Relaxed structures: Fm-3m BaO(100) on I-4 Cu2ZnSnS4(100)

4 cells of BaO(100) on 1 of Cu2ZnSnS4(100), with [001] along [010]; the film is strained by −2.2% and −2.4% in the plane and +1.9% along its normal. The learned potential PET-MAD placed the film on the substrate, for up to three pairs of terminations. DFT then relaxed up to 6 Å on each side of the interface, with the rest of the substrate held and the rest of the film rigid, and the same atoms of each slab alone.

The interface (28 Ba, 18 Cu, 28 O, 36 S, 9 Sn and 9 Zn atoms), relaxed in r2SCAN+rVV10:
128
Lattice="5.3958 0 0 0 10.7689 0 0 0 57.6" pbc="T T F"
S 1.843 4.797 6.782
S 3.369 6.274 6.886
Sn 2.123 8.341 7.996
Zn 5.387 5.524 8.172
Cu 2.264 3.329 8.371
Cu 0.347 10.395 8.761
S 1.499 1.409 9.304
S 4.068 4.079 9.457
S 4.008 9.297 9.469
S 1.252 6.74 9.68
Cu 2.706 5.37 10.775
Zn 2.773 10.751 10.768
Sn 0.036 2.68 10.86
Cu 5.345 8.118 10.922
S 4.066 6.667 12.127
S 1.294 9.521 12.137
S 1.458 4.083 12.236
S 4.011 1.289 12.253
Cu 0 0 13.532
Cu 2.698 2.692 13.532
Zn 0 5.385 13.532
Sn 2.698 8.077 13.532
S 1.393 1.3 14.803
S 3.968 4.085 14.837
S 4.125 9.469 14.925
S 1.305 6.684 14.96
Zn 2.698 0 16.23
Sn 0 2.692 16.23
Cu 2.698 5.385 16.23
Cu 0 8.077 16.23
S 4.091 6.684 17.501
S 1.27 9.469 17.535
S 1.428 4.085 17.623
S 4.003 1.3 17.658
Cu 0 0 18.928
Cu 2.698 2.692 18.928
Zn 0 5.385 18.928
Sn 2.698 8.077 18.928
S 1.393 1.3 20.198
S 3.968 4.085 20.233
S 4.125 9.469 20.321
S 1.305 6.684 20.355
Zn 2.698 0 21.626
Sn 0 2.692 21.626
Cu 2.698 5.385 21.626
Cu 0 8.077 21.626
S 4.091 6.684 22.896
S 1.27 9.469 22.931
S 1.428 4.085 23.019
S 4.003 1.3 23.053
Cu 0 0 24.324
Cu 2.698 2.692 24.324
Zn 0 5.385 24.324
Sn 2.698 8.077 24.324
S 1.361 1.329 25.575
S 3.983 4.066 25.632
S 1.309 6.684 25.743
S 4.116 9.481 25.708
Cu 2.716 5.41 27.031
Cu 5.372 8.06 27.039
Zn 2.608 10.767 27
Sn 0.02 2.704 27.089
S 4.104 6.675 28.274
S 1.316 9.398 28.294
S 1.476 4.126 28.422
S 3.914 1.298 28.475
Cu 4.851 10.182 29.17
Cu 3.146 3.182 29.514
Zn 0.086 5.545 29.835
Sn 3.069 8.362 29.845
S 1.463 6.96 31.037
S 4.315 4.057 31.079
Ba 2.987 5.585 33.653
Ba 3.003 0.221 33.841
Ba 0.284 2.935 33.771
Ba 0.312 8.264 33.795
O 0.307 0.21 34.088
O 3.044 8.31 34.136
O 2.947 2.873 34.187
O 0.298 5.59 34.199
Ba 0.303 0.216 36.69
O 3.001 0.205 36.706
Ba 2.99 2.929 36.719
Ba 0.299 5.591 36.722
Ba 3.006 8.261 36.701
O 0.285 2.894 36.819
O 0.313 8.298 36.791
O 2.998 5.599 36.869
O 0.301 0.211 39.576
Ba 2.998 0.211 39.576
Ba 0.301 2.904 39.576
O 2.998 2.904 39.576
O 0.301 5.596 39.576
Ba 2.998 5.596 39.576
Ba 0.301 8.288 39.576
O 2.998 8.288 39.576
Ba 0.301 0.211 42.385
O 2.998 0.211 42.385
O 0.301 2.904 42.385
Ba 2.998 2.904 42.385
Ba 0.301 5.596 42.385
O 2.998 5.596 42.385
O 0.301 8.288 42.385
Ba 2.998 8.288 42.385
O 0.301 0.211 45.195
Ba 2.998 0.211 45.195
Ba 0.301 2.904 45.195
O 2.998 2.904 45.195
O 0.301 5.596 45.195
Ba 2.998 5.596 45.195
Ba 0.301 8.288 45.195
O 2.998 8.288 45.195
Ba 0.302 0.213 48.017
Ba 3 2.905 48.017
Ba 0.302 5.598 48.017
Ba 3 8.29 48.017
O 2.992 0.212 48.082
O 0.294 2.904 48.082
O 2.992 5.596 48.082
O 0.294 8.289 48.082
O 0.299 0.201 50.64
O 2.997 2.893 50.64
O 0.299 5.585 50.64
O 2.997 8.278 50.64
Ba 2.999 0.209 50.808
Ba 0.301 2.901 50.808
Ba 2.999 5.593 50.808
Ba 0.301 8.285 50.808

The strained slab of Fm-3m BaO(100) alone (28 Ba and 28 O atoms), relaxed in r2SCAN+rVV10:
56
Lattice="5.3958 0 0 0 10.7689 0 0 0 30.24" pbc="T T F"
Ba 3.002 0.211 6.712
Ba 0.305 2.904 6.71
Ba 3.003 5.597 6.712
Ba 0.304 8.288 6.713
O 0.302 0.207 6.87
O 2.999 2.898 6.869
O 0.301 5.59 6.87
O 3.001 8.283 6.87
O 3.002 0.211 9.398
O 0.304 2.904 9.4
O 3.002 5.596 9.398
O 0.304 8.288 9.397
Ba 0.305 0.213 9.495
Ba 3.003 2.904 9.494
Ba 0.305 5.595 9.495
Ba 3.002 8.289 9.496
O 0.306 0.214 12.316
Ba 3.004 0.214 12.316
Ba 0.306 2.906 12.316
O 3.004 2.906 12.316
O 0.306 5.598 12.316
Ba 3.004 5.598 12.316
Ba 0.306 8.291 12.316
O 3.004 8.291 12.316
Ba 0.306 0.214 15.126
O 3.004 0.214 15.126
O 0.306 2.906 15.126
Ba 3.004 2.906 15.126
Ba 0.306 5.598 15.126
O 3.004 5.598 15.126
O 0.306 8.291 15.126
Ba 3.004 8.291 15.126
O 0.306 0.214 17.935
Ba 3.004 0.214 17.935
Ba 0.306 2.906 17.935
O 3.004 2.906 17.935
O 0.306 5.598 17.935
Ba 3.004 5.598 17.935
Ba 0.306 8.291 17.935
O 3.004 8.291 17.935
Ba 0.307 0.216 20.757
O 2.998 0.215 20.822
O 0.3 2.907 20.822
Ba 3.005 2.908 20.757
Ba 0.307 5.6 20.757
O 2.998 5.599 20.822
O 0.3 8.291 20.822
Ba 3.005 8.293 20.757
O 0.304 0.204 23.38
O 3.002 2.896 23.38
O 0.304 5.588 23.38
O 3.002 8.28 23.38
Ba 3.004 0.211 23.548
Ba 0.306 2.904 23.548
Ba 3.004 5.596 23.548
Ba 0.306 8.288 23.548

The interface (28 Ba, 18 Cu, 28 O, 36 S, 9 Sn and 9 Zn atoms), relaxed in r2SCAN+rVV10:
128
Lattice="5.3958 0 0 0 10.7689 0 0 0 57.6" pbc="T T F"
S 1.429 9.623 6.527
S 3.938 6.584 6.592
Sn 2.661 8.156 7.84
Cu 0.255 10.191 8.234
Zn 5.148 5.97 8.291
Cu 2.686 2.675 9.059
S 1.24 1.166 9.385
S 4.138 4.163 9.437
S 1.423 6.748 9.535
S 4.058 9.38 9.515
Cu 2.729 5.372 10.812
Cu 0.019 8.05 10.796
Zn 2.709 10.719 10.809
Sn 0.029 2.676 10.9
S 4.102 6.687 12.112
S 1.262 9.462 12.15
S 1.463 4.11 12.246
S 3.975 1.28 12.274
Cu 0 0 13.538
Cu 2.698 2.692 13.538
Zn 0 5.385 13.538
Sn 2.698 8.077 13.538
S 1.393 1.3 14.809
S 3.968 4.085 14.843
S 4.125 9.469 14.931
S 1.305 6.684 14.966
Zn 2.698 0 16.236
Sn 0 2.692 16.236
Cu 2.698 5.385 16.236
Cu 0 8.077 16.236
S 4.091 6.684 17.506
S 1.27 9.469 17.541
S 1.428 4.085 17.629
S 4.003 1.3 17.663
Cu 0 0 18.934
Cu 2.698 2.692 18.934
Zn 0 5.385 18.934
Sn 2.698 8.077 18.934
S 1.393 1.3 20.204
S 3.968 4.085 20.239
S 4.125 9.469 20.327
S 1.305 6.684 20.361
Zn 2.698 0 21.632
Sn 0 2.692 21.632
Cu 2.698 5.385 21.632
Cu 0 8.077 21.632
S 4.091 6.684 22.902
S 1.27 9.469 22.937
S 1.428 4.085 23.024
S 4.003 1.3 23.059
Cu 0 0 24.33
Cu 2.698 2.692 24.33
Zn 0 5.385 24.33
Sn 2.698 8.077 24.33
S 1.457 1.248 25.584
S 3.901 4.142 25.616
S 4.153 9.45 25.733
S 1.28 6.696 25.771
Sn 5.356 2.663 26.933
Cu 2.639 5.365 27.06
Cu 5.373 8.052 27.103
Zn 2.715 10.723 27.056
S 3.965 6.741 28.352
S 1.357 9.385 28.368
S 4.129 1.175 28.527
S 1.26 4.157 28.464
Cu 2.708 2.691 28.901
Zn 0.263 5.934 29.546
Cu 5.174 10.254 29.6
Sn 2.77 8.183 30.019
S 1.388 6.673 31.283
S 4.068 9.625 31.363
Ba 5.267 8.027 34.111
Ba 5.262 2.64 34.181
Ba 2.567 5.342 34.182
Ba 2.562 10.709 34.163
O 2.566 2.644 34.376
O 5.251 5.328 34.392
O 2.569 8.027 34.443
O 5.275 10.728 34.412
O 5.264 2.647 36.92
Ba 2.566 2.64 36.991
O 2.563 5.33 36.973
Ba 5.263 5.35 36.997
Ba 2.568 8.031 37.007
O 5.266 8.027 37.014
O 2.57 10.728 36.983
Ba 5.265 10.707 37
O 2.567 2.644 39.832
Ba 5.265 2.644 39.832
Ba 2.567 5.337 39.832
O 5.265 5.337 39.832
O 2.567 8.029 39.832
Ba 5.265 8.029 39.832
Ba 2.567 10.721 39.832
O 5.265 10.721 39.832
Ba 2.567 2.644 42.642
O 5.265 2.644 42.642
O 2.567 5.337 42.642
Ba 5.265 5.337 42.642
Ba 2.567 8.029 42.642
O 5.265 8.029 42.642
O 2.567 10.721 42.642
Ba 5.265 10.721 42.642
O 2.567 2.644 45.452
Ba 5.265 2.644 45.452
Ba 2.567 5.337 45.452
O 5.265 5.337 45.452
O 2.567 8.029 45.452
Ba 5.265 8.029 45.452
Ba 2.567 10.721 45.452
O 5.265 10.721 45.452
Ba 2.568 2.646 48.274
O 5.259 2.645 48.338
O 2.561 5.337 48.338
Ba 5.266 5.338 48.274
Ba 2.568 8.031 48.274
O 5.259 8.03 48.338
O 2.561 10.722 48.338
Ba 5.266 10.723 48.274
O 2.565 2.634 50.896
O 5.263 5.326 50.896
O 2.565 8.018 50.896
O 5.263 10.711 50.896
Ba 5.265 2.642 51.064
Ba 2.567 5.334 51.064
Ba 5.265 8.026 51.064
Ba 2.567 10.718 51.064
